Relaxed point defects in Ca2Ge7O16 (P-4b2)

Each is one defect in a periodic cell, named by the atoms that it adds and removes. Nearby atoms may have rearranged, and its site needn't be the most stable one. Unless it was free, the lattice is the bulk crystal's, which may come from another functional.

Mn in place of one Ge atom (Ca8Ge27MnO64, charge +3, atomic moments summing to 1.8 μB), loosely relaxed in r2SCAN:
100
Lattice="0 0 9.3027 11.3725 0 0 0 11.3725 0" pbc="T T T"
O 8.148 0.305 1.044
O 2.496 5.389 1.037
O 8.878 5.977 1.039
O 3.227 11.062 1.048
O 1.924 2.716 1.08
O 7.62 3.011 1.072
O 3.75 8.357 1.076
O 9.449 8.652 1.079
O 5.675 1.333 1.164
O 0.006 4.425 1.246
O 11.368 6.944 1.248
O 5.699 10.033 1.163
O 10.583 1.661 1.518
O 0.789 9.707 1.519
O 4.948 4.118 1.567
O 6.424 7.247 1.566
Ge 9.249 0.781 2.345
Ge 0.761 2.103 2.283
Ge 6.471 3.563 2.301
Mn 11.371 5.684 2.323
Ge 4.903 7.806 2.302
Ge 10.61 9.264 2.284
Ge 2.122 10.585 2.347
Ge 5.688 11.368 2.323
Ge 3.579 4.922 2.364
Ge 7.794 6.446 2.364
O 1.569 0.736 3.081
O 7.353 4.894 3.128
O 4.019 6.473 3.128
O 9.806 10.633 3.081
O 1.258 5.676 3.398
O 10.113 5.691 3.4
O 4.351 0.006 3.483
O 7.022 11.359 3.484
O 8.697 1.935 3.57
O 5.992 2.458 3.599
O 0.292 3.186 3.608
O 2.966 3.759 3.567
O 8.405 7.608 3.569
O 11.079 8.182 3.609
O 5.38 8.906 3.602
O 2.674 9.434 3.574
Ca 9.471 3.79 4.648
Ca 1.902 7.577 4.648
Ge 7.219 1.486 4.653
Ca 3.82 1.899 4.67
Ge 1.499 4.064 4.711
Ge 9.872 7.304 4.712
Ca 7.551 9.468 4.671
Ge 4.156 9.876 4.655
O 8.177 0.267 5.699
O 7.632 2.992 5.715
O 2.435 5.371 5.66
O 8.94 5.996 5.664
O 3.735 8.377 5.722
O 3.199 11.1 5.701
O 5.706 1.337 5.821
O 1.928 2.613 5.772
O 11.356 4.353 5.801
O 0.017 7.014 5.799
O 9.445 8.755 5.774
O 5.667 10.028 5.823
O 4.905 4.066 6.113
O 6.466 7.299 6.113
O 10.596 1.562 6.256
O 0.778 9.805 6.259
Ge 6.418 3.531 6.896
Ge 3.587 4.942 6.95
Ge 4.953 7.835 6.896
Ge 0.741 2.094 7
Ge 11.371 5.684 6.974
Ge 7.785 6.424 6.95
Ge 10.632 9.273 7.002
Ge 5.686 11.37 6.974
Ge 9.219 0.73 7.054
Ge 2.155 10.638 7.055
O 7.254 4.905 7.693
O 4.117 6.46 7.693
O 1.621 0.78 7.838
O 9.754 10.59 7.839
O 7.027 0.019 8.126
O 1.33 5.697 8.148
O 4.346 11.348 8.128
O 8.677 1.949 8.228
O 5.954 2.486 8.248
O 3.069 3.754 8.176
O 10.042 5.668 8.15
O 8.303 7.612 8.177
O 2.693 9.423 8.235
O 0.31 3.247 8.289
O 11.062 8.116 8.287
O 5.418 8.878 8.25
Ge 1.618 4.182 9.238
Ge 9.754 7.185 9.238
Ge 7.178 1.529 9.294
Ca 3.783 1.861 9.278
Ca 9.477 3.783 9.3
Ca 1.898 7.581 9.298
Ca 7.59 9.507 9.277
Ge 4.199 9.835 9.296

Mn in place of one Ge atom (Ca8Ge27MnO64, charge +1, atomic moments summing to 1.9 μB), relaxed in r2SCAN:
100
Lattice="0 0 9.3027 11.3725 0 0 0 11.3725 0" pbc="T T T"
Ca 1.896 7.562 0
O 8.168 0.288 1.031
O 2.505 5.383 1.02
O 8.896 5.976 1.049
O 3.204 11.078 1.03
O 1.926 2.686 1.072
O 7.639 3.005 1.078
O 3.737 8.358 1.077
O 9.448 8.677 1.086
O 5.695 1.341 1.171
O 0.005 4.392 1.201
O 0 6.968 1.221
O 5.677 10.022 1.173
O 10.583 1.615 1.541
O 4.931 4.093 1.543
O 6.454 7.271 1.546
O 0.785 9.757 1.549
Ge 0.751 2.111 2.28
Ge 6.452 3.534 2.284
Mn 11.353 5.672 2.323
Ge 4.928 7.832 2.282
Ge 10.618 9.263 2.294
Ge 5.686 11.369 2.323
Ge 9.221 0.763 2.364
Ge 3.577 4.929 2.354
Ge 7.803 6.435 2.367
Ge 2.149 10.61 2.365
O 1.589 0.763 3.1
O 7.305 4.895 3.106
O 4.07 6.469 3.097
O 9.78 10.614 3.106
O 1.282 5.679 3.42
O 7.03 0.007 3.476
O 10.08 5.688 3.451
O 4.34 11.36 3.474
O 8.692 1.952 3.569
O 5.976 2.48 3.616
O 0.29 3.198 3.602
O 2.992 3.756 3.56
O 8.376 7.61 3.576
O 11.073 8.186 3.623
O 5.395 8.885 3.617
O 2.676 9.42 3.57
Ca 3.815 1.876 4.648
Ca 1.884 7.572 4.64
Ge 7.202 1.508 4.652
Ca 9.488 3.787 4.657
Ge 1.508 4.121 4.668
Ge 9.862 7.25 4.683
Ca 7.558 9.493 4.654
Ge 4.168 9.858 4.651
O 8.174 0.283 5.687
O 1.936 2.647 5.738
O 7.633 3.006 5.726
O 2.46 5.389 5.659
O 8.919 5.979 5.68
O 3.736 8.359 5.722
O 3.198 11.083 5.687
O 5.697 1.339 5.823
O 0.001 4.348 5.811
O 0.003 7.027 5.819
O 9.428 8.717 5.761
O 5.673 10.022 5.826
O 10.588 1.588 6.22
O 4.908 4.092 6.163
O 6.469 7.278 6.168
O 0.78 9.789 6.226
Ge 6.427 3.535 6.917
Ge 4.944 7.833 6.913
Ge 9.223 0.74 7.034
Ge 0.743 2.123 6.954
Ge 3.559 4.942 6.985
Ge 0 5.684 6.974
Ge 7.811 6.426 6.997
Ge 10.632 9.247 6.964
Ge 2.152 10.629 7.036
Ge 5.686 11.368 6.975
O 7.276 4.899 7.732
O 4.099 6.464 7.723
O 1.597 0.781 7.781
O 9.78 10.593 7.789
O 7.029 0.008 8.125
O 1.345 5.683 8.128
O 10.038 5.685 8.14
O 4.34 11.355 8.124
O 8.693 1.946 8.224
O 3.032 3.737 8.188
O 8.336 7.619 8.213
O 2.676 9.42 8.227
O 5.971 2.485 8.262
O 0.294 3.227 8.274
O 11.079 8.145 8.287
O 5.399 8.879 8.263
Ge 7.196 1.514 9.297
Ca 3.808 1.867 9.295
Ca 9.479 3.798 9.295
Ge 1.566 4.172 9.268
Ge 9.813 7.194 9.28
Ca 7.566 9.499 9.301
Ge 4.176 9.85 9.299

Mn in place of one Ge atom (Ca8Ge27MnO64, charge -1, atomic moments summing to 3.9 μB), relaxed in r2SCAN:
100
Lattice="0 0 9.3027 11.3725 0 0 0 11.3725 0" pbc="T T T"
Ca 3.789 1.836 0.003
Ge 1.527 4.174 0.006
Ca 1.914 7.594 -0.001
Mn 4.173 9.854 0.002
O 8.177 0.282 1.028
O 8.919 5.975 1.047
O 3.205 11.086 1.043
O 5.69 1.259 1.148
O 1.93 2.66 1.066
O 7.629 2.994 1.074
O 2.498 5.381 1.051
O 9.42 8.702 1.075
O 0.014 4.361 1.169
O 0.002 7.05 1.168
O 3.7 8.252 1.166
O 5.755 9.88 1.324
O 10.581 1.595 1.548
O 4.927 4.09 1.542
O 0.773 9.796 1.539
O 6.485 7.232 1.56
Ge 0.745 2.128 2.276
Ge 6.454 3.561 2.279
Ge 0.009 5.706 2.32
Ge 4.965 7.841 2.291
Ge 10.626 9.233 2.27
Ge 5.731 11.309 2.33
Ge 9.223 0.742 2.375
Ge 3.587 4.957 2.381
Ge 7.852 6.434 2.385
Ge 2.149 10.613 2.363
O 1.591 0.774 3.097
O 7.334 4.887 3.111
O 9.796 10.595 3.103
O 4.194 6.421 3.16
O 7.073 0.019 3.491
O 1.348 5.687 3.479
O 10.042 5.71 3.482
O 4.381 11.345 3.473
O 8.719 1.956 3.575
O 5.993 2.484 3.596
O 0.299 3.205 3.606
O 3.024 3.74 3.56
O 8.37 7.64 3.586
O 11.087 8.176 3.612
O 2.673 9.415 3.563
O 5.406 8.83 3.698
Ge 7.215 1.527 4.649
Ca 3.805 1.855 4.616
Ca 9.509 3.819 4.649
Ge 1.533 4.175 4.636
Ca 1.89 7.572 4.65
Ge 4.165 9.849 4.65
Ge 9.867 7.218 4.664
Ca 7.543 9.488 4.687
O 3.145 11.091 5.6
O 8.173 0.303 5.701
O 1.955 2.679 5.715
O 7.644 3.032 5.722
O 2.49 5.396 5.689
O 8.897 5.985 5.694
O 3.731 8.358 5.739
O 9.434 8.71 5.741
O 5.71 1.387 5.805
O 0.026 4.352 5.819
O 0.006 7.031 5.822
O 5.659 10.066 5.827
O 10.576 1.644 6.188
O 4.909 4.106 6.196
O 6.465 7.278 6.2
O 0.75 9.872 6.156
Ge 0.749 2.163 6.916
Ge 6.43 3.535 6.922
Ge 4.93 7.833 6.937
Ge 10.649 9.271 6.922
Ge 5.623 0.046 6.968
Ge 9.249 0.765 7.019
Ge 3.549 4.937 7.03
Ge 0.023 5.692 6.981
Ge 7.818 6.43 7.022
Ge 2.171 10.654 7.017
O 1.545 0.797 7.743
O 7.282 4.895 7.748
O 4.113 6.456 7.759
O 9.78 10.612 7.758
O 4.192 0.084 7.966
O 6.946 0.002 8.149
O 1.366 5.685 8.132
O 10.05 5.697 8.132
O 2.588 9.392 8.149
O 8.683 1.94 8.224
O 3.018 3.732 8.225
O 8.349 7.615 8.233
O 5.972 2.491 8.271
O 0.29 3.23 8.254
O 11.072 8.181 8.252
O 5.402 8.887 8.258
Ge 7.185 1.497 9.3
Ca 9.497 3.807 9.301
Ge 9.863 7.211 9.295
Ca 7.522 9.473 9.297

Mn in place of one Ge atom (Ca8Ge27MnO64, charge -3, atomic moments summing to 4 μB), loosely relaxed in r2SCAN:
100
Lattice="0 0 9.3027 11.3725 0 0 0 11.3725 0" pbc="T T T"
Ge 4.158 9.806 0.009
Ca 9.597 3.66 0.084
Ge 9.848 7.134 0.106
Ca 1.767 7.624 0.185
O 7.587 3.003 1.031
O 0.077 4.452 1.025
O 2.566 5.519 1.009
O 3.173 11.025 1.011
O 8.013 0.259 1.064
O 5.619 1.317 1.111
O 2.218 2.883 1.057
O 8.856 5.885 1.074
O 3.772 8.295 1.074
O 9.377 8.669 1.14
O 5.675 9.995 1.166
O 10.365 1.737 1.378
O 11.281 7.007 1.354
O 4.948 4.115 1.497
O 6.518 7.249 1.545
O 0.81 9.714 1.581
Mn 0.765 2.144 2.2
Ge 9.217 0.798 2.281
Ge 6.437 3.546 2.271
Ge 3.569 4.916 2.326
Ge 4.975 7.767 2.275
Ge 10.621 9.214 2.299
Ge 5.727 11.366 2.282
Ge 0.032 5.507 2.437
Ge 7.849 6.4 2.428
Ge 2.16 10.614 2.423
O 9.808 10.653 3.031
O 4.23 6.381 3.111
O 1.724 0.712 3.23
O 7.287 4.863 3.159
O 4.374 11.273 3.426
O 5.943 2.426 3.548
O 0.224 3.646 3.487
O 9.987 5.75 3.509
O 1.404 5.864 3.503
O 2.723 9.317 3.533
O 7.006 11.341 3.501
O 8.66 1.94 3.559
O 3.047 3.817 3.613
O 8.324 7.633 3.625
O 5.441 8.819 3.623
O 11.028 8.282 3.749
Ca 3.647 1.765 4.467
Ge 7.177 1.497 4.624
Ge 1.515 4.278 4.626
Ge 4.19 9.792 4.611
Ca 9.519 3.805 4.658
Ge 9.827 7.216 4.704
Ca 7.553 9.483 4.681
Ca 1.783 7.672 4.777
O 1.901 2.695 5.622
O 3.198 11.014 5.645
O 8.145 0.277 5.694
O 7.619 2.991 5.703
O 2.47 5.476 5.706
O 8.882 5.949 5.725
O 3.759 8.321 5.727
O 5.622 1.32 5.751
O 9.368 8.69 5.824
O 5.667 9.992 5.83
O 0.016 4.384 5.88
O 11.305 7.065 5.931
O 4.961 4.148 6.071
O 10.582 1.623 6.177
O 6.545 7.326 6.196
O 0.793 9.74 6.243
Ge 5.635 0.006 6.936
Ge 0.764 2.176 6.884
Ge 6.424 3.554 6.888
Ge 3.628 4.98 6.937
Ge 4.993 7.838 6.911
Ge 9.243 0.739 7.005
Ge 10.629 9.19 6.989
Ge 2.179 10.606 7.039
Ge 11.369 5.689 7.062
Ge 7.842 6.419 7.075
O 1.622 0.802 7.699
O 4.243 6.437 7.734
O 7.222 4.9 7.767
O 9.812 10.605 7.782
O 3.077 3.787 8.106
O 4.269 11.304 8.068
O 6.96 11.361 8.111
O 8.651 1.928 8.193
O 5.928 2.456 8.188
O 0.379 3.218 8.249
O 9.998 5.655 8.179
O 1.366 5.765 8.169
O 2.662 9.358 8.227
O 8.359 7.596 8.3
O 5.414 8.882 8.272
O 11.056 8.16 8.372
Ca 3.752 1.859 9.211
Ge 7.144 1.506 9.264
Ge 1.64 4.221 9.291
Ca 7.556 9.482 9.3

Mn in place of one Ge atom (Ca8Ge27MnO64, charge -2, atomic moments summing to 4.7 μB), loosely relaxed in r2SCAN:
100
Lattice="0 0 9.3027 11.3725 0 0 0 11.3725 0" pbc="T T T"
Ca 7.538 9.465 0.012
Ge 4.149 9.819 0.01
Ca 9.611 3.647 0.088
Ge 9.843 7.129 0.104
Ca 1.761 7.634 0.191
O 7.595 2.994 1.029
O 0.082 4.457 1.028
O 2.572 5.533 1.005
O 3.165 11.028 1.017
O 8.021 0.25 1.062
O 5.633 1.315 1.117
O 2.233 2.91 1.068
O 8.848 5.889 1.072
O 3.771 8.304 1.068
O 9.373 8.664 1.136
O 5.662 10.002 1.169
O 10.371 1.732 1.388
O 11.272 7.006 1.352
O 4.945 4.09 1.493
O 6.522 7.277 1.548
O 0.807 9.701 1.589
Mn 0.775 2.154 2.2
Ge 9.22 0.79 2.28
Ge 6.439 3.535 2.262
Ge 3.568 4.906 2.314
Ge 4.968 7.772 2.271
Ge 10.615 9.203 2.296
Ge 5.723 11.367 2.291
Ge 0.038 5.509 2.441
Ge 7.84 6.403 2.421
Ge 2.151 10.613 2.426
O 9.804 10.641 3.021
O 7.275 4.866 3.136
O 4.245 6.371 3.089
O 1.718 0.709 3.233
O 4.375 11.279 3.44
O 0.227 3.654 3.489
O 9.989 5.746 3.511
O 1.406 5.875 3.506
O 2.722 9.321 3.535
O 7.005 11.336 3.505
O 8.667 1.927 3.563
O 5.956 2.427 3.553
O 3.052 3.826 3.619
O 8.317 7.622 3.626
O 5.43 8.821 3.622
O 11.016 8.277 3.748
Ca 3.655 1.777 4.479
Ge 7.184 1.49 4.624
Ge 1.52 4.287 4.623
Ge 4.184 9.796 4.612
Ca 9.527 3.797 4.659
Ge 9.821 7.208 4.699
Ca 7.544 9.473 4.683
Ca 1.778 7.676 4.78
O 1.894 2.698 5.618
O 8.155 0.273 5.693
O 7.625 2.984 5.703
O 2.474 5.476 5.707
O 8.877 5.952 5.723
O 3.757 8.322 5.725
O 3.19 11.012 5.65
O 5.634 1.312 5.754
O 9.367 8.687 5.819
O 5.659 9.99 5.835
O 0.02 4.385 5.888
O 11.296 7.067 5.931
O 4.955 4.12 6.073
O 10.578 1.633 6.191
O 6.552 7.35 6.202
O 0.788 9.727 6.247
Ge 5.636 0.001 6.944
Ge 0.763 2.188 6.883
Ge 6.427 3.544 6.882
Ge 3.636 4.98 6.931
Ge 4.994 7.852 6.906
Ge 9.245 0.735 7.001
Ge 10.624 9.176 6.98
Ge 2.166 10.607 7.034
Ge 11.367 5.693 7.064
Ge 7.838 6.422 7.069
O 1.602 0.797 7.68
O 7.209 4.905 7.745
O 4.264 6.435 7.713
O 9.826 10.604 7.755
O 3.079 3.799 8.105
O 4.274 11.319 8.079
O 6.965 11.35 8.112
O 8.664 1.908 8.2
O 5.949 2.453 8.192
O 9.998 5.654 8.184
O 1.36 5.773 8.17
O 2.651 9.377 8.23
O 0.391 3.213 8.258
O 8.354 7.589 8.298
O 5.399 8.891 8.273
O 11.042 8.165 8.37
Ca 3.771 1.882 9.226
Ge 7.153 1.493 9.267
Ge 1.645 4.235 9.292

Mn in place of one Ge atom (Ca8Ge27MnO64, atomic moments summing to 2.9 μB), relaxed in r2SCAN:
100
Lattice="0 0 9.3027 11.3725 0 0 0 11.3725 0" pbc="T T T"
Ge 1.522 4.173 0
Ca 7.546 9.48 0.01
O 8.16 0.286 1.045
O 2.486 5.398 1.037
O 8.899 5.979 1.039
O 3.2 11.078 1.03
O 1.949 2.671 1.074
O 7.627 3.013 1.072
O 3.742 8.373 1.082
O 9.43 8.703 1.074
O 5.689 1.331 1.164
O 0.013 4.342 1.174
O 11.37 7.031 1.169
O 5.667 10.007 1.188
O 10.588 1.594 1.54
O 4.912 4.108 1.547
O 6.484 7.286 1.544
O 0.789 9.782 1.545
Ge 0.746 2.143 2.27
Ge 6.436 3.55 2.276
Ge 0.002 5.689 2.323
Ge 4.955 7.843 2.269
Ge 10.631 9.233 2.273
Ge 5.684 11.367 2.324
Ge 9.236 0.747 2.37
Ge 3.553 4.948 2.372
Ge 7.837 6.434 2.376
Ge 2.147 10.625 2.374
O 1.589 0.784 3.095
O 7.281 4.906 3.104
O 4.103 6.483 3.089
O 9.795 10.594 3.1
O 7.019 0.004 3.487
O 1.345 5.677 3.477
O 10.031 5.699 3.477
O 4.331 11.356 3.466
O 8.701 1.942 3.572
O 5.98 2.481 3.608
O 0.296 3.201 3.612
O 3.024 3.749 3.573
O 8.361 7.635 3.577
O 11.085 8.169 3.61
O 5.403 8.891 3.62
O 2.671 9.422 3.574
Ca 3.809 1.876 4.639
Ge 1.521 4.171 4.648
Ca 1.879 7.561 4.649
Ge 4.168 9.851 4.65
Ge 7.203 1.514 4.65
Ca 9.497 3.809 4.65
Ge 9.861 7.206 4.653
Ca 7.565 9.493 4.662
O 8.17 0.29 5.692
O 1.951 2.671 5.723
O 7.629 3.013 5.728
O 2.484 5.396 5.69
O 8.891 5.98 5.688
O 3.738 8.355 5.726
O 9.439 8.708 5.727
O 3.208 11.087 5.68
O 5.693 1.329 5.813
O 0.014 4.342 5.823
O 11.367 7.029 5.823
O 5.673 10.012 5.835
O 10.594 1.591 6.197
O 4.91 4.105 6.202
O 6.473 7.274 6.203
O 0.799 9.789 6.212
Ge 0.75 2.148 6.924
Ge 6.435 3.548 6.931
Ge 4.941 7.83 6.925
Ge 10.637 9.239 6.929
Ge 9.238 0.747 7.025
Ge 3.548 4.943 7.028
Ge 0.005 5.686 6.977
Ge 7.832 6.43 7.029
Ge 2.16 10.639 7.03
Ge 5.684 11.366 6.976
O 1.604 0.796 7.755
O 7.282 4.901 7.759
O 4.098 6.472 7.754
O 9.796 10.596 7.756
O 7.021 0 8.136
O 1.348 5.68 8.131
O 10.032 5.697 8.127
O 4.324 11.35 8.111
O 8.701 1.939 8.228
O 3.02 3.741 8.226
O 8.361 7.632 8.226
O 2.689 9.426 8.218
O 5.975 2.471 8.255
O 0.295 3.209 8.262
O 11.088 8.171 8.263
O 5.395 8.882 8.27
Ge 7.2 1.512 9.302
Ca 3.796 1.856 9.29
Ca 9.497 3.808 9.302
Ge 9.863 7.206 9.3
Ca 1.891 7.573 9.301
Mn 4.17 9.853 9.301

Mn in place of one Ge atom (Ca8Ge27MnO64, charge +2, atomic moments summing to 1 μB), relaxed in r2SCAN:
100
Lattice="0 0 9.3027 11.3725 0 0 0 11.3725 0" pbc="T T T"
Ge 7.178 1.526 0.001
Ge 4.195 9.84 0.001
O 8.165 0.299 1.025
O 2.498 5.383 1.038
O 8.876 5.983 1.04
O 3.209 11.068 1.025
O 1.921 2.711 1.079
O 7.636 3.012 1.082
O 3.736 8.355 1.082
O 9.451 8.656 1.079
O 5.685 1.342 1.171
O 0.006 4.425 1.245
O 11.368 6.943 1.248
O 5.688 10.023 1.172
O 10.576 1.661 1.523
O 0.795 9.707 1.523
O 4.956 4.123 1.568
O 6.418 7.244 1.567
Ge 9.225 0.781 2.343
Ge 0.756 2.092 2.282
Ge 6.47 3.539 2.305
Mn 0 5.683 2.323
Ge 4.904 7.829 2.305
Ge 10.615 9.274 2.282
Ge 2.146 10.586 2.343
Ge 5.687 11.37 2.323
Ge 3.589 4.926 2.365
Ge 7.784 6.441 2.365
O 1.564 0.729 3.08
O 7.355 4.888 3.125
O 4.019 6.479 3.123
O 9.808 10.638 3.081
O 1.259 5.676 3.398
O 10.114 5.692 3.4
O 4.342 11.369 3.476
O 7.032 11.37 3.475
O 8.7 1.949 3.565
O 5.987 2.476 3.622
O 0.298 3.185 3.606
O 2.971 3.761 3.567
O 8.401 7.607 3.568
O 11.074 8.184 3.609
O 5.386 8.89 3.623
O 2.673 9.419 3.565
Ge 7.214 1.491 4.646
Ca 9.466 3.789 4.647
Ca 1.906 7.578 4.647
Ge 4.159 9.876 4.647
Ca 3.832 1.88 4.659
Ge 1.505 4.057 4.713
Ge 9.867 7.31 4.714
Ca 7.541 9.488 4.659
O 8.182 0.269 5.684
O 7.65 2.985 5.724
O 2.436 5.365 5.666
O 8.936 6.002 5.668
O 3.721 8.382 5.725
O 3.191 11.099 5.685
O 5.71 1.346 5.831
O 1.928 2.605 5.771
O 11.356 4.356 5.796
O 0.016 7.011 5.796
O 9.444 8.761 5.774
O 5.663 10.019 5.832
O 4.917 4.069 6.116
O 6.456 7.297 6.117
O 10.589 1.564 6.261
O 0.783 9.803 6.263
Ge 6.426 3.507 6.897
Ge 4.946 7.861 6.897
Ge 0.739 2.08 6.999
Ge 3.602 4.943 6.951
Ge 0 5.683 6.974
Ge 7.771 6.423 6.952
Ge 10.633 9.287 7
Ge 5.686 11.369 6.974
Ge 9.194 0.738 7.054
Ge 2.179 10.629 7.054
O 7.255 4.9 7.69
O 4.115 6.467 7.688
O 1.618 0.768 7.834
O 9.755 10.6 7.835
O 7.036 0.022 8.117
O 4.338 11.344 8.118
O 8.672 1.964 8.225
O 3.077 3.753 8.177
O 1.328 5.697 8.152
O 10.045 5.669 8.153
O 8.297 7.613 8.177
O 2.7 9.404 8.226
O 5.956 2.494 8.265
O 0.316 3.245 8.283
O 11.056 8.121 8.283
O 5.417 8.871 8.266
Ge 1.624 4.176 9.235
Ge 9.748 7.191 9.236
Ca 3.801 1.849 9.289
Ca 9.476 3.78 9.3
Ca 1.899 7.585 9.299
Ca 7.571 9.517 9.289
